Relaxed surfaces of MnNb2O3 (P4/mmm)

Miller indices refer to the conventional cell with roughly a = 4.2 Å, c = 4.0 Å. A slab's termination, or an adsorbate's site, needn't be the most stable one. Unless it was free, the lattice is the bulk crystal's, which may come from another functional.

A (100) slab (4 Mn, 8 Nb and 12 O atoms), relaxed in RPBE with the first 12 atoms held:
24
Lattice="4.2332 0 0 0 8.1874 0 0 0 21.1298" pbc="T T F"
O 2.117 0 9.507
O 0 2.047 9.507
Nb 2.117 2.047 9.507
O 2.117 4.094 9.507
O 0 6.141 9.507
Nb 2.117 6.141 9.507
O 0 0 11.623
Mn 2.117 0 11.623
Nb 0 2.047 11.623
O 0 4.094 11.623
Mn 2.117 4.094 11.623
Nb 0 6.141 11.623
O 0 0 7.047
O 0 4.094 7.047
Mn 2.117 0 7.397
Mn 2.117 4.094 7.397
Nb 0 2.047 7.484
Nb 0 6.141 7.484
Nb 2.117 2.047 13.547
Nb 2.117 6.141 13.547
O 2.117 0 13.622
O 2.117 4.094 13.622
O 0 2.047 13.672
O 0 6.141 13.672

A (100) slab (4 Mn, 8 Nb and 12 O atoms), relaxed in RPBE with the first 12 atoms held:
24
Lattice="4.2332 0 0 0 8.1874 0 0 0 21.1298" pbc="T T F"
O 0 0 5.797
O 0 4.094 5.797
Mn 2.117 0 6.147
Mn 2.117 4.094 6.147
Nb 0 2.047 6.234
Nb 0 6.141 6.234
O 2.117 0 8.257
O 0 2.047 8.257
Nb 2.117 2.047 8.257
O 2.117 4.094 8.257
O 0 6.141 8.257
Nb 2.117 6.141 8.257
O 0 0 10.312
O 0 4.094 10.312
Mn 2.117 0 10.415
Mn 2.117 4.094 10.415
Nb 0 2.047 10.459
Nb 0 6.141 10.459
O 2.117 0 12.424
Nb 2.117 2.047 12.353
O 2.117 4.094 12.424
Nb 2.117 6.141 12.353
O 0 2.047 12.485
O 0 6.141 12.485

A (100) slab (4 Mn, 8 Nb and 12 O atoms), relaxed in RPBE with the first 12 atoms held:
24
Lattice="4.2332 0 0 0 8.1874 0 0 0 21.1298" pbc="T T F"
O 0 2.047 6.208
O 0 6.141 6.208
O 2.117 0 6.257
Nb 2.117 2.047 6.333
O 2.117 4.094 6.257
Nb 2.117 6.141 6.333
O 0 0 8.257
Mn 2.117 0 8.257
Nb 0 2.047 8.257
O 0 4.094 8.257
Mn 2.117 4.094 8.257
Nb 0 6.141 8.257
O 2.117 0 10.343
O 2.117 4.094 10.343
O 0 2.047 10.443
O 0 6.141 10.443
Nb 2.117 2.047 10.497
Nb 2.117 6.141 10.497
Mn 2.117 0 12.508
Nb 0 2.047 12.461
Mn 2.117 4.094 12.508
Nb 0 6.141 12.461
O 0 0 12.914
O 0 4.094 12.914

A (100) slab with N added as an adsorbate (8 Mn, 1 N, 16 Nb and 24 O atoms), relaxed in RPBE with the first 24 atoms held:
49
Lattice="-8.4664 0 0 -4.2332 -8.1874 0 0 0 21.1298" pbc="T T F"
O -8.466 -6.141 6.208
O -4.233 -6.141 6.208
O -8.466 -2.047 6.208
O -4.233 -2.047 6.208
Nb -10.583 -6.141 6.333
Nb -6.35 -6.141 6.333
O -6.35 -4.094 6.257
O -2.117 -4.094 6.257
Nb -6.35 -2.047 6.333
Nb -2.117 -2.047 6.333
O -6.35 0 6.257
O -2.117 0 6.257
Nb -8.466 -6.141 8.257
Nb -4.233 -6.141 8.257
O -8.466 -4.094 8.257
Mn -6.35 -4.094 8.257
O -4.233 -4.094 8.257
Mn -2.117 -4.094 8.257
Nb -8.466 -2.047 8.257
Nb -4.233 -2.047 8.257
Mn -6.35 0 8.257
O -4.233 0 8.257
Mn -2.117 0 8.257
O 0 0 8.257
O -10.583 -8.175 10.32
O -10.583 -4.104 10.321
O -6.35 -4.089 10.303
O -2.117 -0.005 10.303
Nb -10.583 -6.139 10.374
O -8.467 -2.047 10.439
O -4.234 -2.047 10.439
O -8.46 -6.14 10.451
Nb -6.35 -6.141 10.451
O -4.241 -6.14 10.451
Nb -6.35 -2.049 10.487
Nb -2.117 -2.044 10.487
Nb -8.294 -6.14 12.487
Nb -4.407 -6.14 12.487
Mn -2.118 -4.049 12.549
Nb -8.467 -2.047 12.454
Nb -4.234 -2.047 12.454
Mn -6.351 -0.046 12.546
N -10.584 -6.142 12.551
Mn -6.35 -4.064 12.578
Mn -2.117 -0.03 12.577
O -8.309 -4.091 12.889
O -4.391 -4.091 12.889
O -4.076 -0.002 12.889
O -0.158 -0.003 12.889

A (100) slab (8 Mn, 16 Nb and 24 O atoms), relaxed in RPBE with the first 24 atoms held:
48
Lattice="-8.4664 0 0 -4.2332 -8.1874 0 0 0 21.1298" pbc="T T F"
O -8.466 -6.141 6.208
O -4.233 -6.141 6.208
O -8.466 -2.047 6.208
O -4.233 -2.047 6.208
Nb -10.583 -6.141 6.333
Nb -6.35 -6.141 6.333
O -6.35 -4.094 6.257
O -2.117 -4.094 6.257
Nb -6.35 -2.047 6.333
Nb -2.117 -2.047 6.333
O -6.35 0 6.257
O -2.117 0 6.257
Nb -8.466 -6.141 8.257
Nb -4.233 -6.141 8.257
O -8.466 -4.094 8.257
Mn -6.35 -4.094 8.257
O -4.233 -4.094 8.257
Mn -2.117 -4.094 8.257
Nb -8.466 -2.047 8.257
Nb -4.233 -2.047 8.257
Mn -6.35 0 8.257
O -4.233 0 8.257
Mn -2.117 0 8.257
O 0 0 8.257
O -6.35 -4.093 10.342
O -2.117 -4.093 10.341
O -6.35 0 10.341
O -2.117 0 10.342
O -8.467 -6.14 10.443
O -4.234 -6.141 10.443
O -8.467 -2.047 10.443
O -4.233 -2.047 10.443
Nb -10.583 -6.14 10.499
Nb -6.35 -6.141 10.498
Nb -6.35 -2.047 10.499
Nb -2.117 -2.046 10.499
Mn -6.35 -8.186 12.506
Nb -8.467 -6.141 12.461
Nb -4.233 -6.141 12.461
Mn -6.35 -4.095 12.505
Mn -2.118 -4.092 12.505
Nb -8.467 -2.047 12.461
Nb -4.234 -2.046 12.461
Mn -6.351 -0.001 12.505
O -8.468 -4.093 12.915
O -4.232 -4.093 12.915
O -8.465 0 12.915
O -4.235 0 12.915
